Relaxed structures from a DFT study of SiMe3(OMe) adsorbed on bare Ge(100), with buckled dimers (p(2×2))

They can include metastable forms and reference structures, such as a clean host or a free molecule. Learned potentials proposed many of the starting structures, and made any amorphous part.

A slab (C4Ge56H28OSi), relaxed in r2SCAN+rVV10 with the first 32 atoms held:
90
Lattice="11.3135 0 0 0 11.3135 0 0 0 31" pbc="T T F"
H 3.683 0.842 5.007
H 9.322 0.855 5
H 4.815 1.974 5.007
H 10.459 1.992 5
H 0.855 3.665 5
H 6.498 3.683 5.007
H 1.992 4.802 5
H 7.63 4.815 5.007
H 3.665 6.511 5
H 9.34 6.498 5.007
H 4.802 7.649 5
H 10.472 7.63 5.007
H 0.842 9.34 5.007
H 6.511 9.322 5
H 1.974 10.472 5.007
H 7.649 10.459 5
Ge 2.828 0 5.938
Ge 8.485 0 5.938
Ge 0 2.828 5.938
Ge 5.657 2.828 5.938
Ge 2.828 5.657 5.938
Ge 8.485 5.657 5.938
Ge 0 8.485 5.938
Ge 5.657 8.485 5.938
Ge 1.414 1.414 7.353
Ge 7.071 1.414 7.353
Ge 4.243 4.243 7.353
Ge 9.899 4.243 7.353
Ge 1.414 7.071 7.353
Ge 7.071 7.071 7.353
Ge 4.243 9.899 7.353
Ge 9.899 9.899 7.353
Ge 11.305 0.008 8.762
Ge 8.533 2.781 8.761
Ge 2.785 2.869 8.759
Ge 0.009 5.642 8.758
Ge 5.649 5.665 8.761
Ge 2.872 8.442 8.758
Ge 8.444 8.528 8.76
Ge 5.672 11.305 8.759
Ge 4.224 1.431 10.076
Ge 7.095 4.218 10.08
Ge 9.883 7.089 10.077
Ge 1.438 9.876 10.081
Ge 9.921 1.392 10.271
Ge 1.386 4.253 10.262
Ge 4.262 7.05 10.258
Ge 7.06 9.927 10.264
Ge 2.821 0.018 11.456
Ge 5.653 2.831 11.464
Ge 8.482 5.66 11.464
Ge 11.297 8.493 11.456
Ge 0.002 2.819 11.738
Ge 2.813 5.659 11.706
Ge 5.652 8.501 11.706
Ge 8.497 11.311 11.74
Ge 4.189 4.094 13.044
Ge 7.216 7.122 13.042
Ge 1.432 7.226 13.037
Ge 4.084 9.877 13.039
Ge 1.573 1.404 13.05
Ge 7.09 1.57 13.063
Ge 9.74 4.22 13.065
Ge 9.915 9.742 13.052
Ge 4.946 0.7 13.838
Ge 6.312 4.998 13.818
Ge 10.61 6.364 13.84
Ge 0.679 10.643 14.064
Ge 3.256 2.391 14.65
Ge 7.987 3.322 14.646
Ge 8.918 8.057 14.646
Ge 2.443 8.865 14.656
H 10.229 1.349 14.758
C 10.16 0.9 15.749
H 9.241 0.314 15.82
O 0 0.04 15.917
H 10.171 1.688 16.498
H 0.585 8.395 16.877
H 2.889 10.593 16.905
H 2.497 0.907 17.478
H 10.29 8.847 17.454
Si 0.485 10.8 17.476
C 0.047 9.004 17.608
C 2.295 11.157 17.628
H 9.756 0.344 18.628
H 0.305 8.632 18.603
H 2.642 10.881 18.628
C 10.835 0.472 18.726
H 11.061 1.539 18.684
H 11.116 0.12 19.723

A slab (C4Ge56H28OSi), relaxed in r2SCAN+rVV10 with the first 32 atoms held:
90
Lattice="11.3135 0 0 0 11.3135 0 0 0 31" pbc="T T F"
H 3.683 0.842 5.007
H 9.322 0.855 5
H 4.815 1.974 5.007
H 10.459 1.992 5
H 0.855 3.665 5
H 6.498 3.683 5.007
H 1.992 4.802 5
H 7.63 4.815 5.007
H 3.665 6.511 5
H 9.34 6.498 5.007
H 4.802 7.649 5
H 10.472 7.63 5.007
H 0.842 9.34 5.007
H 6.511 9.322 5
H 1.974 10.472 5.007
H 7.649 10.459 5
Ge 2.828 0 5.938
Ge 8.485 0 5.938
Ge 0 2.828 5.938
Ge 5.657 2.828 5.938
Ge 2.828 5.657 5.938
Ge 8.485 5.657 5.938
Ge 0 8.485 5.938
Ge 5.657 8.485 5.938
Ge 1.414 1.414 7.353
Ge 7.071 1.414 7.353
Ge 4.243 4.243 7.353
Ge 9.899 4.243 7.353
Ge 1.414 7.071 7.353
Ge 7.071 7.071 7.353
Ge 4.243 9.899 7.353
Ge 9.899 9.899 7.353
Ge 11.304 0.006 8.76
Ge 8.532 2.784 8.762
Ge 2.784 2.868 8.756
Ge 0.008 5.646 8.76
Ge 5.652 5.671 8.757
Ge 2.873 8.446 8.762
Ge 8.436 8.531 8.759
Ge 5.664 11.303 8.762
Ge 4.21 1.428 10.079
Ge 7.089 4.223 10.075
Ge 9.869 7.089 10.075
Ge 1.438 9.885 10.086
Ge 9.919 1.384 10.267
Ge 1.394 4.258 10.257
Ge 4.275 7.059 10.261
Ge 7.05 9.922 10.269
Ge 5.66 2.823 11.436
Ge 11.307 8.48 11.45
Ge 8.489 5.649 11.473
Ge 2.841 11.293 11.482
Ge 8.476 0.002 11.734
Ge 0.016 2.806 11.718
Ge 2.849 5.646 11.696
Ge 5.661 8.494 11.741
Ge 7.041 1.575 13.019
Ge 4.239 4.091 13.027
Ge 1.449 7.2 13.012
Ge 1.603 1.46 13.075
Ge 9.748 4.171 13.053
Ge 7.245 7.111 13.076
Ge 9.892 9.748 13.055
Ge 4.095 9.894 13.072
Ge 6.371 4.965 13.826
Ge 10.653 6.295 13.813
Ge 0.722 10.627 13.824
Ge 5 0.655 14.083
Ge 8.023 3.248 14.639
Ge 2.368 8.896 14.618
Ge 3.266 2.464 14.692
Ge 9.009 7.993 14.655
H 7.087 10.031 14.903
H 7.813 0.26 15.453
C 7.133 10.761 15.712
O 5.808 11.31 15.923
H 2.759 11.095 16.532
H 4.648 8.542 16.639
H 7.484 10.266 16.617
C 3.322 0.15 17.393
H 3.264 1.239 17.403
Si 5.063 10.846 17.406
C 5.14 8.993 17.505
H 6.158 8.604 17.564
H 2.821 11.085 18.29
H 4.604 8.65 18.394
H 6.064 1.436 18.61
C 6.056 0.352 18.747
H 7.091 0.008 18.78
H 5.61 0.142 19.722

A slab (C4Ge56H28OSi), relaxed in r2SCAN+rVV10 with the first 32 atoms held:
90
Lattice="11.3135 0 0 0 11.3135 0 0 0 31" pbc="T T F"
H 3.683 0.842 5.007
H 9.322 0.855 5
H 4.815 1.974 5.007
H 10.459 1.992 5
H 0.855 3.665 5
H 6.498 3.683 5.007
H 1.992 4.802 5
H 7.63 4.815 5.007
H 3.665 6.511 5
H 9.34 6.498 5.007
H 4.802 7.649 5
H 10.472 7.63 5.007
H 0.842 9.34 5.007
H 6.511 9.322 5
H 1.974 10.472 5.007
H 7.649 10.459 5
Ge 2.828 0 5.938
Ge 8.485 0 5.938
Ge 0 2.828 5.938
Ge 5.657 2.828 5.938
Ge 2.828 5.657 5.938
Ge 8.485 5.657 5.938
Ge 0 8.485 5.938
Ge 5.657 8.485 5.938
Ge 1.414 1.414 7.353
Ge 7.071 1.414 7.353
Ge 4.243 4.243 7.353
Ge 9.899 4.243 7.353
Ge 1.414 7.071 7.353
Ge 7.071 7.071 7.353
Ge 4.243 9.899 7.353
Ge 9.899 9.899 7.353
Ge 11.307 0.006 8.761
Ge 8.532 2.782 8.76
Ge 2.783 2.875 8.76
Ge 0.009 5.649 8.76
Ge 5.647 5.663 8.759
Ge 2.874 8.439 8.761
Ge 8.439 8.532 8.759
Ge 5.663 11.306 8.76
Ge 4.215 1.434 10.081
Ge 7.086 4.211 10.076
Ge 9.876 7.095 10.076
Ge 1.435 9.871 10.082
Ge 9.926 1.393 10.263
Ge 1.394 4.269 10.264
Ge 4.264 7.045 10.263
Ge 7.05 9.925 10.262
Ge 8.476 5.657 11.449
Ge 5.646 2.825 11.47
Ge 0.004 8.476 11.47
Ge 2.823 11.312 11.469
Ge 8.489 0.003 11.719
Ge 0.002 2.835 11.721
Ge 2.831 5.656 11.728
Ge 5.658 8.485 11.714
Ge 9.739 4.228 13.038
Ge 7.235 7.108 13.041
Ge 1.574 1.459 13.067
Ge 7.115 1.575 13.059
Ge 4.219 4.092 13.059
Ge 1.452 7.221 13.068
Ge 9.874 9.751 13.054
Ge 4.098 9.87 13.053
Ge 4.979 0.693 13.829
Ge 6.353 4.981 13.849
Ge 10.617 6.365 13.832
Ge 0.698 10.632 13.836
Ge 3.3 2.384 14.671
Ge 8.058 3.282 14.675
Ge 8.922 8.052 14.67
Ge 2.384 8.939 14.659
H 0.723 4.247 15.471
H 4.812 6.77 15.72
O 2.312 5.358 16.123
H 5.388 5.152 16.219
C 1.001 4.878 16.32
H 0.285 5.711 16.395
C 4.955 6.098 16.57
H 0.906 4.272 17.229
H 5.676 6.556 17.25
Si 3.32 5.726 17.388
H 2.611 8.079 17.701
H 3.771 3.363 17.968
C 2.67 7.193 18.336
C 3.488 4.258 18.526
H 1.669 6.994 18.728
H 2.565 4.04 19.068
H 3.314 7.425 19.188
H 4.262 4.447 19.275
